Relaxed structures: Pm-3m LaAlO3(110) on P4/nmm BiOF(001)

2 cells of LaAlO3(110) on 3 of BiOF(001), with [001] along [100]; the film is strained by +4.8% and −1.2% in the plane and −0.2% along its normal. The learned potential PET-MAD placed the film on the substrate, for up to three pairs of terminations. DFT then relaxed up to 6 Å on each side of the interface, with the rest of the substrate held and the rest of the film rigid, and the same atoms of each slab alone.

The interface (14 Al, 18 Bi, 18 F, 14 La and 60 O atoms), relaxed in r2SCAN+rVV10:
124
Lattice="3.7289 0 0 0 11.1867 0 0 0 50.4" pbc="T T F"
F 2.001 0.173 7.071
F 2.001 3.902 7.071
F 2.001 7.631 7.071
Bi 3.627 1.746 7.895
Bi 3.627 5.475 7.895
Bi 3.627 9.204 7.895
O 1.844 1.847 9.204
O 3.713 3.707 9.203
O 1.844 5.576 9.204
O 3.713 7.436 9.203
O 1.844 9.305 9.204
O 3.713 11.164 9.203
Bi 1.819 3.669 10.491
Bi 1.819 7.398 10.491
Bi 1.819 11.127 10.491
F 0.049 1.937 11.365
F 0.049 5.666 11.365
F 0.049 9.395 11.365
F 1.864 0 13.245
F 1.864 3.729 13.245
F 1.864 7.458 13.245
Bi 0 1.864 14.095
Bi 0 5.593 14.095
Bi 0 9.322 14.095
O 0 0 15.392
O 1.864 1.864 15.392
O 0 3.729 15.392
O 1.864 5.593 15.392
O 0 7.458 15.392
O 1.864 9.322 15.392
Bi 1.864 0 16.689
Bi 1.864 3.729 16.689
Bi 1.864 7.458 16.689
F 0 1.864 17.539
F 0 5.593 17.539
F 0 9.322 17.539
F 1.863 0.084 19.389
F 1.863 3.929 19.417
F 1.863 7.262 19.497
Bi 3.722 1.818 20.21
Bi 3.723 5.579 20.277
Bi 3.723 9.291 20.384
O 1.858 1.884 21.463
O 3.723 3.705 21.524
O 3.724 11.177 21.524
O 1.859 9.317 21.625
O 1.859 5.55 21.697
O 3.725 7.421 21.71
Bi 1.86 3.686 22.834
Bi 1.858 0.224 22.894
Bi 1.86 7.376 22.966
F 3.721 1.733 23.395
F 3.72 5.078 23.883
F 1.85 9.467 24.946
O 1.853 1.002 25.309
O 1.851 6.688 25.251
O 3.715 2.782 26.307
Al 1.851 2.49 26.422
La 3.716 5.585 26.358
Al 1.851 8.207 26.371
La 3.715 11.049 26.385
O 3.715 8.324 26.469
O 1.851 4.157 27.501
O 1.851 9.762 27.627
O 1.851 1.382 27.849
O 1.851 6.956 27.81
La 3.715 2.747 29.032
O 3.716 5.443 29.023
Al 1.851 5.512 29.023
La 3.714 8.325 29.022
O 3.715 11.072 29.023
Al 1.851 11.095 29.053
O 1.851 4.045 30.296
O 1.851 9.656 30.334
O 1.851 1.25 30.423
O 1.851 6.834 30.413
Al 1.851 2.703 31.699
O 3.715 2.703 31.699
La 3.715 5.499 31.699
Al 1.851 8.296 31.699
O 3.715 8.296 31.699
La 3.715 11.093 31.699
O 1.851 1.304 33.03
O 1.851 4.101 33.03
O 1.851 6.898 33.03
O 1.851 9.694 33.03
La 3.715 2.703 34.362
Al 1.851 5.499 34.362
O 3.715 5.499 34.362
La 3.715 8.296 34.362
Al 1.851 11.093 34.362
O 3.715 11.093 34.362
O 1.851 1.304 35.694
O 1.851 4.101 35.694
O 1.851 6.898 35.694
O 1.851 9.694 35.694
Al 1.851 2.703 37.025
O 3.715 2.703 37.025
La 3.715 5.499 37.025
Al 1.851 8.296 37.025
O 3.715 8.296 37.025
La 3.715 11.093 37.025
O 1.853 1.22 38.279
O 1.853 6.814 38.279
O 1.852 4.046 38.408
O 1.852 9.64 38.408
La 3.711 2.774 39.687
O 3.716 5.442 39.704
Al 1.851 5.509 39.683
La 3.711 8.368 39.687
O 3.716 11.036 39.704
Al 1.851 11.103 39.683
O 1.853 1.406 40.84
O 1.853 6.999 40.84
O 1.853 4.121 41.166
O 1.853 9.714 41.166
Al 1.851 2.468 42.316
Al 1.851 8.061 42.316
La 3.715 5.519 42.382
La 3.715 11.113 42.382
O 3.715 2.803 42.479
O 3.715 8.396 42.479
O 1.85 0.919 43.344
O 1.85 6.512 43.344

The strained slab of Pm-3m LaAlO3(110) alone (14 Al, 14 La and 42 O atoms), relaxed in r2SCAN+rVV10:
70
Lattice="3.7289 0 0 0 11.1867 0 0 0 32" pbc="T T F"
O 1.847 0.924 7.017
O 1.847 6.518 7.017
O 3.712 2.799 7.893
O 3.712 8.392 7.893
Al 1.847 2.46 8.041
La 3.712 5.504 7.959
Al 1.847 8.054 8.041
La 3.712 11.097 7.959
O 1.847 4.123 9.176
O 1.847 9.716 9.176
O 1.847 1.41 9.52
O 1.847 7.004 9.52
O 3.712 5.444 10.645
O 3.712 11.037 10.645
La 3.712 2.763 10.666
Al 1.847 5.508 10.673
La 3.712 8.356 10.666
Al 1.847 11.102 10.673
O 1.847 4.044 11.943
O 1.847 9.637 11.943
O 1.847 1.222 12.075
O 1.847 6.816 12.075
Al 1.847 2.703 13.337
O 3.712 2.703 13.337
La 3.712 5.5 13.337
Al 1.847 8.297 13.337
O 3.712 8.297 13.337
La 3.712 11.093 13.337
O 1.847 1.305 14.669
O 1.847 4.102 14.669
O 1.847 6.898 14.669
O 1.847 9.695 14.669
La 3.712 2.703 16.001
Al 1.847 5.5 16.001
O 3.712 5.5 16.001
La 3.712 8.297 16.001
Al 1.847 11.093 16.001
O 3.712 11.093 16.001
O 1.847 1.305 17.332
O 1.847 4.102 17.332
O 1.847 6.898 17.332
O 1.847 9.695 17.332
Al 1.847 2.703 18.664
O 3.712 2.703 18.664
La 3.712 5.5 18.664
Al 1.847 8.297 18.664
O 3.712 8.297 18.664
La 3.712 11.093 18.664
O 1.849 1.221 19.918
O 1.849 6.814 19.918
O 1.849 4.047 20.046
O 1.849 9.64 20.046
La 3.708 2.775 21.326
O 3.712 5.443 21.342
Al 1.848 5.51 21.321
La 3.708 8.368 21.326
O 3.712 11.036 21.342
Al 1.848 11.103 21.321
O 1.85 1.407 22.479
O 1.85 7 22.479
O 1.85 4.122 22.805
O 1.85 9.715 22.805
Al 1.847 2.468 23.954
La 3.711 5.52 24.021
Al 1.847 8.061 23.954
La 3.711 11.113 24.021
O 3.711 2.803 24.117
O 3.711 8.396 24.117
O 1.847 0.919 24.982
O 1.847 6.513 24.982
